Relaxed surfaces of NiGaSi (P4/nmm)

Miller indices refer to the conventional cell with roughly a = 3.9 Å, c = 5.5 Å. A slab's termination, or an adsorbate's site, needn't be the most stable one. Unless it was free, the lattice is the bulk crystal's, which may come from another functional.

A (101) slab with OH added as an adsorbate (Ga12HNi12OSi12), relaxed in RPBE with the first 20 atoms held:
38
Lattice="-7.8711 0 0 -3.9355 -6.9002 0 0 0 22.0616" pbc="T T F"
Si -10.823 -6.19 5.839
Si -6.887 -6.19 5.839
Ga -8.855 -2.704 5.839
Ga -4.919 -2.704 5.839
Ni -8.855 -5.123 6.441
Ni -4.919 -5.123 6.441
Ni -6.887 -1.453 6.666
Ni -2.952 -1.453 6.666
Ga -6.887 -3.883 7.333
Ga -2.952 -3.883 7.333
Si -4.919 -0.375 7.298
Si -0.984 -0.375 7.298
Ga -8.855 -5.032 8.965
Ga -4.919 -5.032 8.965
Si -6.887 -1.624 8.99
Si -2.952 -1.624 8.99
Ni -4.919 -0.548 9.655
Ni -0.984 -0.548 9.655
Ni -6.887 -3.775 9.907
Ni -2.952 -3.775 9.907
Ga -10.82 -6.193 10.539
Ga -6.89 -6.193 10.539
Si -8.855 -2.699 10.489
Si -4.919 -2.704 10.573
Ga -0.984 -0.453 12.196
Ga -4.919 -0.44 12.249
Si -6.867 -3.942 12.281
Si -2.972 -3.942 12.281
Ni -8.855 -2.87 12.79
Ni -4.919 -2.857 12.908
Ni -10.828 -6.108 13.015
Ni -6.882 -6.108 13.015
Si -4.919 -5.064 13.702
Si -8.855 -5.017 13.704
Ga -6.912 -1.611 13.689
Ga -2.927 -1.611 13.689
O -8.855 -4.827 15.383
H -8.855 -5.662 15.878
